Relaxed structures: I41/a SrWO4(001) on I-42m Cu2ZnGeS4(001)

1 cell of SrWO4(001) on 1 of Cu2ZnGeS4(001), with [100] along [100]; the film is strained by −2.7% and −2.7% in the plane and +1.9% along its normal. The learned potential PET-MAD placed the film on the substrate, for up to three pairs of terminations. DFT then relaxed up to 6 Å on each side of the interface, with the rest of the substrate held and the rest of the film rigid, and the same atoms of each slab alone.

The interface (10 Cu, 5 Ge, 28 O, 20 S, 7 Sr, 7 W and 5 Zn atoms), relaxed in r2SCAN+rVV10:
82
Lattice="5.2623 0 0 0 5.2623 0 0 0 60.48" pbc="T T F"
Cu 2.623 0.004 7.071
S 1.218 1.538 7.329
S 4.032 3.737 7.329
Zn 5.259 0.003 8.662
Ge 2.628 2.635 8.706
S 3.899 1.348 10.06
S 1.359 3.926 10.059
Cu 0.004 2.632 11.336
Cu 2.632 0.003 11.363
S 1.276 1.276 12.656
S 3.986 3.986 12.656
Ge 0 0 14.002
Zn 2.631 2.631 14.002
S 3.986 1.276 15.347
S 1.276 3.986 15.347
Cu 2.631 0 16.647
Cu 0 2.631 16.647
S 1.355 1.355 17.947
S 3.907 3.907 17.947
Zn 0 0 19.292
Ge 2.631 2.631 19.292
S 3.907 1.355 20.638
S 1.355 3.907 20.638
Cu 2.631 0 21.937
Cu 0 2.631 21.937
S 1.276 1.276 23.237
S 3.986 3.986 23.237
Ge 0 0 24.582
Zn 2.631 2.631 24.582
S 3.986 1.276 25.928
S 1.276 3.986 25.928
Cu 2.632 0 27.213
Cu 0 2.631 27.243
S 1.352 1.326 28.528
S 3.91 3.936 28.528
Ge 2.631 2.63 29.838
Zn 0 5.262 29.952
S 3.999 1.543 31.236
S 1.262 3.715 31.236
Cu 2.626 0.002 31.874
O 1.218 0.762 33.393
O 4.045 4.497 33.393
Sr 2.629 2.632 34.208
W 5.261 0 34.431
O 4.425 1.304 35.335
O 0.835 3.96 35.338
O 1.82 1.238 36.279
O 3.439 4.026 36.278
W 2.628 0 37.279
Sr 5.259 2.631 37.318
O 3.871 0.779 38.29
O 1.384 4.483 38.288
O 1.402 1.822 39.309
O 3.853 3.44 39.308
W 2.628 2.631 40.32
Sr 5.26 5.262 40.321
O 3.442 1.41 41.333
O 1.823 3.86 41.328
O 0.811 1.411 42.325
O 4.455 3.86 42.329
Sr 2.629 0 43.338
W 5.26 2.631 43.338
O 4.033 1.823 44.348
O 1.221 3.441 44.352
O 1.222 0.808 45.342
O 4.033 4.453 45.343
W 5.26 -0.001 46.353
Sr 2.629 2.631 46.354
O 4.454 1.228 47.362
O 0.811 4.041 47.367
O 1.858 1.26 48.393
O 3.407 4.008 48.391
W 2.63 0 49.387
Sr 5.261 2.631 49.392
O 3.882 0.785 50.381
O 1.378 4.475 50.38
O 1.341 1.8 51.409
O 3.922 3.459 51.416
W 2.631 2.627 52.352
Sr 0.001 5.261 52.404
O 3.44 1.43 53.365
O 1.814 3.816 53.367

The strained slab of I41/a SrWO4(001) alone (28 O, 7 Sr and 7 W atoms), relaxed in r2SCAN+rVV10:
42
Lattice="5.2623 0 0 0 5.2623 0 0 0 33.6" pbc="T T F"
O 1.171 0.813 6.79
O 4.07 4.452 6.792
Sr 2.625 2.628 7.741
W 5.254 5.261 7.818
O 4.413 1.284 8.759
O 0.835 3.973 8.753
O 1.827 1.247 9.752
O 3.423 4.012 9.752
W 2.626 5.261 10.747
Sr 5.257 2.63 10.762
O 1.375 4.484 11.748
O 3.876 0.775 11.75
O 1.4 1.821 12.772
O 3.851 3.438 12.771
W 2.627 2.629 13.783
Sr 5.259 5.26 13.784
O 3.44 1.408 14.796
O 1.821 3.858 14.791
O 0.81 1.409 15.788
O 4.454 3.859 15.791
W 5.259 2.63 16.801
Sr 2.627 5.261 16.801
O 4.032 1.822 17.811
O 1.219 3.439 17.815
O 1.22 0.807 18.805
O 4.032 4.452 18.806
Sr 2.627 2.629 19.817
W 5.258 5.26 19.816
O 4.452 1.227 20.825
O 0.809 4.039 20.83
O 1.857 1.259 21.856
O 3.405 4.006 21.854
Sr 5.259 2.63 22.854
W 2.629 5.261 22.85
O 3.88 0.784 23.844
O 1.377 4.474 23.842
O 1.339 1.799 24.872
O 3.92 3.457 24.878
W 2.629 2.626 25.815
Sr 5.261 5.26 25.867
O 3.438 1.429 26.828
O 1.813 3.814 26.83
